Relaxed structures: I-43d Cu15Si4(110) on P-3m1 ZrS2(0001)

2 cells of Cu15Si4(110) on 11 of ZrS2(0001), with [001] along [5-4-10]; the film is strained by +2.8% and −3.6% in the plane and +0.5% along its normal. The learned potential PET-MAD placed the film on the substrate, for up to three pairs of terminations. DFT then relaxed up to 6 Å on each side of the interface, with the rest of the substrate held and the rest of the film rigid, and the same atoms of each slab alone.

The interface (120 Cu, 88 S, 32 Si and 44 Zr atoms), relaxed in r2SCAN+rVV10:
284
Lattice="-1.8389 9.5554 0 -12.8726 -3.1851 0 0 0 50.4" pbc="T T F"
S -11.035 -2.131 7.586
S -12.874 1.054 7.586
S -9.196 1.054 7.586
S -5.518 1.054 7.586
S -1.84 1.054 7.586
S -11.035 4.239 7.586
S -7.357 4.239 7.586
S -3.679 4.239 7.586
S -9.196 7.425 7.586
S -5.518 7.425 7.586
S -1.84 7.425 7.586
Zr -11.037 -0.013 9.025
Zr -7.359 -0.012 9.025
Zr -3.682 -0.012 9.025
Zr -12.876 3.173 9.025
Zr -9.198 3.173 9.025
Zr -5.521 3.173 9.025
Zr -1.843 3.173 9.025
Zr -11.037 6.358 9.025
Zr -7.359 6.358 9.025
Zr -3.682 6.358 9.025
Zr -1.843 9.543 9.025
S -12.873 -1.066 10.458
S -9.195 -1.066 10.458
S -5.517 -1.066 10.458
S -11.034 2.119 10.458
S -7.356 2.12 10.458
S -3.678 2.12 10.458
S -12.873 5.305 10.458
S -9.195 5.305 10.458
S -5.517 5.305 10.458
S -1.839 5.305 10.458
S -3.678 8.49 10.458
S -11.034 -2.123 13.38
S -12.873 1.062 13.38
S -9.195 1.062 13.38
S -5.517 1.062 13.38
S -1.839 1.062 13.38
S -11.034 4.247 13.38
S -7.356 4.247 13.38
S -3.678 4.247 13.38
S -9.195 7.432 13.38
S -5.517 7.432 13.38
S -1.839 7.432 13.38
Zr -11.034 0 14.821
Zr -7.356 0 14.821
Zr -3.678 0 14.821
Zr 0 0 14.821
Zr -12.873 3.185 14.821
Zr -9.195 3.185 14.821
Zr -5.517 3.185 14.821
Zr -1.839 3.185 14.821
Zr -11.034 6.37 14.821
Zr -7.356 6.37 14.821
Zr -3.678 6.37 14.821
S -12.873 -1.062 16.262
S -9.195 -1.062 16.262
S -5.517 -1.062 16.262
S -11.034 2.123 16.262
S -7.356 2.123 16.262
S -3.678 2.123 16.262
S -12.873 5.309 16.262
S -9.195 5.309 16.262
S -5.517 5.309 16.262
S -1.839 5.309 16.262
S -3.678 8.494 16.262
S -11.034 -2.123 19.237
S -12.873 1.062 19.237
S -9.195 1.062 19.237
S -5.517 1.062 19.237
S -1.839 1.062 19.237
S -11.034 4.247 19.237
S -7.356 4.247 19.237
S -3.678 4.247 19.237
S -9.195 7.432 19.237
S -5.517 7.432 19.237
S -1.839 7.432 19.237
Zr -11.034 0 20.678
Zr -7.356 0 20.678
Zr -3.678 0 20.678
Zr 0 0 20.678
Zr -12.873 3.185 20.678
Zr -9.195 3.185 20.678
Zr -5.517 3.185 20.678
Zr -1.839 3.185 20.678
Zr -11.034 6.37 20.678
Zr -7.356 6.37 20.678
Zr -3.678 6.37 20.678
S -12.873 -1.062 22.118
S -9.195 -1.062 22.118
S -5.517 -1.062 22.118
S -11.034 2.123 22.118
S -7.356 2.123 22.118
S -3.678 2.123 22.118
S -12.873 5.309 22.118
S -9.195 5.309 22.118
S -5.517 5.309 22.118
S -1.839 5.309 22.118
S -3.678 8.494 22.118
S -11.035 -2.116 25.03
S -12.863 1.054 25.031
S -9.21 1.053 24.988
S -5.486 1.06 25.006
S -1.825 1.076 25.05
S -7.35 4.25 24.994
S -3.653 4.218 25.025
S -11.035 4.26 25.023
S -9.199 7.405 24.978
S -5.483 7.44 25.023
S -1.814 7.426 25.004
Zr -11.004 0.017 26.45
Zr -7.36 -0.028 26.405
Zr -9.215 3.194 26.389
Zr -5.534 3.169 26.412
Zr -3.625 6.347 26.414
Zr -14.701 6.357 26.422
Zr -7.358 6.395 26.401
Zr -3.681 -0.004 26.461
Zr -12.868 3.172 26.472
Zr -1.815 3.216 26.482
Zr -11.043 6.403 26.453
S -9.181 -1.059 27.917
S -5.531 -1.061 27.887
S -7.385 2.111 27.882
S -9.192 5.309 27.948
S -5.523 5.285 27.88
S -1.823 5.318 27.935
S -3.648 8.458 27.942
S -12.857 -1.096 28.006
S -10.989 2.124 27.961
S -3.679 2.12 27.963
S -12.866 5.306 27.957
Cu -11.546 -0.635 29.898
Cu -8.157 1.943 30.029
Cu -5.97 5.748 30.01
Cu -2.791 8.342 30.034
Cu -1.128 2.387 30.111
Cu -8.502 5.532 30.114
Cu -3.582 2.172 30.25
Cu -10.65 1.704 30.282
Si -13.273 5.299 30.353
Cu -10.898 5.4 30.478
Si -5.872 2.092 30.594
Cu -5.118 8.042 30.733
Si -9.272 -0.321 30.783
Si -7.46 7.567 30.831
Si -12.985 1.256 30.883
Si -3.776 6.039 30.974
Cu -1.468 6.45 31.051
Cu -6.977 0.041 31.226
Cu -12.75 -2.586 31.416
Si -2.203 0.51 31.395
Si -9.546 3.597 31.371
Cu -7.215 3.835 31.44
Cu -10.378 -2.333 31.488
Cu -12.019 3.452 31.512
Cu -4.658 0.296 31.627
Cu -4.815 3.979 31.636
Cu -2.37 4.216 31.626
Cu -9.75 7.396 31.614
Cu -11.293 0.141 32.195
Cu -5.882 6.375 32.329
Cu -8.686 1.461 32.36
Cu -3.085 7.873 32.401
Cu -0.84 2.558 32.575
Cu -8.271 5.718 32.59
Cu -3.348 2.073 32.832
Cu -13.348 5.334 32.796
Cu -6.089 2.141 32.888
Cu -10.683 5.149 32.911
Cu -12.998 1.657 33.224
Cu -7.515 8.034 33.191
Cu -9.404 -0.871 33.321
Cu -10.665 2.45 33.346
Cu -3.293 -0.773 33.381
Cu -3.882 5.517 33.386
Si -11.78 -1.82 33.611
Cu -1.145 0.403 33.729
Cu -8.508 3.537 33.742
Si -6.307 4.5 33.691
Cu -7.276 0.141 33.937
Cu -1.727 6.517 33.891
Si -2.202 3.908 34.165
Si -9.571 7.103 34.159
Si -4.938 0.671 34.288
Si -12.3 3.864 34.289
Cu -4.483 3.336 34.623
Cu -11.846 6.535 34.6
Cu -11.182 0.344 34.766
Cu -5.675 6.717 34.813
Si -9.038 1.364 34.851
Si -3.504 7.729 34.858
Cu -0.523 2.497 35.081
Cu -14.038 5.544 35.105
Cu -7.897 5.679 35.08
Cu -6.674 2.358 35.167
Cu -2.875 1.666 35.285
Cu -10.24 4.868 35.325
Cu -6.047 -1.116 35.604
Cu -13.403 2.069 35.604
Cu -8.907 -1.066 35.786
Cu -3.39 5.304 35.786
Cu -3.595 -0.649 35.934
Cu -10.951 2.536 35.934
Cu -11.495 -1.731 36.122
Cu -5.978 4.639 36.122
Cu -1.21 0.083 36.275
Cu -8.566 3.268 36.275
Cu -5.109 1.105 36.636
Cu -12.465 4.29 36.636
Cu -7.566 0.776 36.81
Cu -1.861 3.554 36.798
Cu -9.217 6.739 36.798
Cu -2.05 7.147 36.81
Si -12.286 0.506 37.058
Si -6.769 6.876 37.058
Cu -9.951 0.676 37.174
Cu -4.434 7.047 37.174
Cu -4.203 3.33 37.311
Cu -11.559 6.515 37.311
Si -6.549 2.828 37.634
Si -13.904 6.013 37.634
Si -2.871 1.234 37.665
Si -10.227 4.419 37.665
Cu -0.525 1.734 37.999
Cu -7.881 4.919 37.999
Cu -6.259 -0.925 38.103
Cu -13.615 2.261 38.103
Si -8.601 -1.089 38.195
Si -3.085 5.282 38.195
Cu -11.056 -1.19 38.49
Cu -3.883 -0.848 38.481
Cu -11.239 2.337 38.481
Cu -5.539 5.18 38.49
Cu -8.781 2.685 38.685
Cu -3.264 9.055 38.685
Cu -4.885 1.723 39.016
Cu -12.241 4.908 39.016
Cu -2.261 3.023 39.208
Cu -9.617 6.208 39.208
Cu -7.238 0.971 39.321
Cu -1.721 7.341 39.321
Cu -12.581 0.498 39.526
Cu -7.064 6.868 39.526
Cu -9.679 0.464 39.664
Cu -4.162 6.834 39.664
Cu -6.574 3.329 39.9
Cu -13.93 6.514 39.9
Cu -9.721 -2.3 40.138
Cu -2.986 0.762 40.087
Cu -10.341 3.947 40.087
Cu -4.204 4.071 40.138
Cu -7.517 -1.204 40.407
Si -5.355 -0.192 40.354
Si -12.711 2.994 40.354
Cu -2 5.166 40.407
Cu -0.834 1.682 40.883
Cu -8.19 4.867 40.883
Si -8.663 2.397 41.133
Si -3.146 8.767 41.133
Si -11.366 -0.822 41.224
Si -5.85 5.548 41.224
Cu -10.981 1.721 41.296
Cu -5.464 8.091 41.296
Cu -4.746 1.98 41.58
Cu -12.102 5.166 41.58
Si -2.56 3.039 41.734
Si -9.916 6.224 41.734
Cu -6.994 0.964 41.842
Cu -1.477 7.335 41.842
Cu -13.135 0.658 41.908
Cu -7.618 7.028 41.908
Cu -9.294 0.183 42.072
Cu -3.778 6.553 42.072
Cu -12.219 -2.954 42.267
Cu -6.702 3.417 42.267
Cu -2.748 0.693 42.423
Cu -10.103 3.878 42.423
Cu -9.904 -2.121 42.588
Cu -4.387 4.249 42.588
Cu -5.144 -0.25 42.726
Cu -12.5 2.936 42.726
Cu -7.553 -1.256 42.884
Cu -2.036 5.114 42.884

The strained slab of I-43d Cu15Si4(110) alone (120 Cu and 32 Si atoms), relaxed in r2SCAN+rVV10:
152
Lattice="-1.8389 9.5554 0 -12.8726 -3.1851 0 0 0 25.92" pbc="T T F"
Cu -11.628 -0.639 6.583
Cu -8.258 1.901 6.568
Cu -6.111 5.732 6.582
Cu -2.741 8.27 6.568
Cu -1.214 2.379 6.716
Cu -8.569 5.564 6.716
Si -5.944 2.115 6.768
Si -13.299 5.3 6.768
Cu -3.633 2.217 6.879
Cu -10.988 5.402 6.878
Cu -10.655 1.636 7.043
Cu -5.138 8.007 7.044
Si -13.004 1.229 7.214
Si -7.487 7.599 7.214
Si -9.331 -0.343 7.262
Si -3.814 6.027 7.262
Cu -7.025 0.042 7.592
Cu -1.509 6.412 7.592
Si -2.248 0.442 7.722
Si -9.603 3.626 7.722
Cu -12.792 -2.573 7.854
Cu -7.274 3.798 7.853
Cu -10.404 -2.361 8.005
Cu -4.697 0.262 7.956
Cu -12.052 3.447 7.954
Cu -4.888 4.01 8.005
Cu -2.415 4.188 8.067
Cu -9.77 7.373 8.066
Cu -11.35 0.128 8.843
Cu -5.835 6.497 8.843
Cu -8.725 1.421 8.885
Cu -3.207 7.793 8.885
Cu -0.851 2.562 9.113
Cu -8.208 5.746 9.113
Cu -6.075 2.084 9.173
Cu -13.431 5.269 9.173
Cu -3.324 1.972 9.324
Cu -10.682 5.157 9.323
Cu -13.082 1.711 9.588
Cu -7.566 8.081 9.588
Cu -9.398 -0.903 9.775
Cu -3.35 -0.719 9.799
Cu -10.706 2.468 9.799
Cu -3.881 5.469 9.775
Si -11.819 -1.87 10.092
Cu -1.177 0.365 10.149
Cu -8.532 3.55 10.149
Si -6.303 4.501 10.092
Cu -7.295 0.153 10.403
Cu -1.778 6.524 10.404
Si -2.213 3.899 10.624
Si -9.569 7.084 10.625
Si -4.973 0.692 10.729
Si -12.329 3.877 10.729
Cu -4.499 3.327 11.027
Cu -11.855 6.512 11.028
Cu -11.197 0.339 11.276
Si -9.064 1.372 11.309
Cu -5.68 6.709 11.276
Si -3.548 7.743 11.309
Cu -6.69 2.362 11.522
Cu -14.046 5.548 11.522
Cu -0.543 2.465 11.55
Cu -7.899 5.651 11.55
Cu -10.252 4.852 11.75
Cu -2.897 1.667 11.751
Cu -6.053 -1.12 12.038
Cu -13.409 2.065 12.038
Cu -8.913 -1.069 12.221
Cu -3.396 5.301 12.221
Cu -3.602 -0.653 12.369
Cu -10.957 2.532 12.369
Cu -11.501 -1.735 12.557
Cu -5.984 4.635 12.557
Cu -1.216 0.08 12.71
Cu -8.572 3.265 12.71
Cu -5.115 1.101 13.07
Cu -12.471 4.287 13.07
Cu -7.573 0.773 13.245
Cu -1.867 3.55 13.233
Cu -9.223 6.735 13.233
Cu -2.056 7.143 13.245
Si -12.292 0.502 13.493
Si -6.775 6.872 13.493
Cu -9.957 0.673 13.608
Cu -4.44 7.043 13.608
Cu -4.209 3.327 13.745
Cu -11.565 6.512 13.745
Si -2.877 1.231 14.1
Si -6.555 2.824 14.069
Si -10.233 4.416 14.1
Si -13.91 6.009 14.069
Cu -0.531 1.731 14.433
Cu -7.887 4.916 14.433
Cu -6.265 -0.928 14.537
Cu -13.621 2.257 14.537
Si -8.607 -1.092 14.63
Si -3.091 5.278 14.63
Cu -11.062 -1.193 14.924
Cu -3.889 -0.852 14.916
Cu -11.245 2.334 14.916
Cu -5.545 5.177 14.924
Cu -8.787 2.681 15.12
Cu -3.27 9.052 15.12
Cu -4.891 1.72 15.45
Cu -12.247 4.905 15.45
Cu -2.267 3.019 15.643
Cu -9.623 6.205 15.643
Cu -7.244 0.967 15.755
Cu -1.727 7.337 15.755
Cu -12.587 0.494 15.961
Cu -7.07 6.865 15.961
Cu -9.685 0.461 16.099
Cu -4.168 6.831 16.099
Cu -6.58 3.325 16.335
Cu -13.936 6.51 16.335
Cu -2.992 0.758 16.521
Cu -10.347 3.944 16.521
Cu -9.727 -2.303 16.572
Cu -4.21 4.067 16.572
Cu -7.523 -1.208 16.842
Si -5.361 -0.195 16.789
Si -12.717 2.99 16.789
Cu -2.006 5.163 16.842
Cu -0.84 1.678 17.318
Cu -8.196 4.863 17.318
Si -8.669 2.394 17.568
Si -3.152 8.764 17.568
Si -11.372 -0.826 17.658
Cu -10.987 1.718 17.731
Si -5.856 5.544 17.658
Cu -5.47 8.088 17.731
Cu -4.752 1.977 18.015
Cu -12.108 5.162 18.015
Si -2.566 3.035 18.169
Si -9.922 6.22 18.169
Cu -13.141 0.654 18.343
Cu -7 0.961 18.276
Cu -7.624 7.025 18.343
Cu -1.483 7.331 18.276
Cu -9.3 0.179 18.506
Cu -3.784 6.55 18.506
Cu -12.225 -2.957 18.701
Cu -6.708 3.413 18.701
Cu -2.754 0.69 18.858
Cu -10.11 3.875 18.858
Cu -9.91 -2.125 19.022
Cu -4.393 4.245 19.022
Cu -5.15 -0.253 19.161
Cu -12.506 2.932 19.161
Cu -7.559 -1.26 19.318
Cu -2.042 5.11 19.318
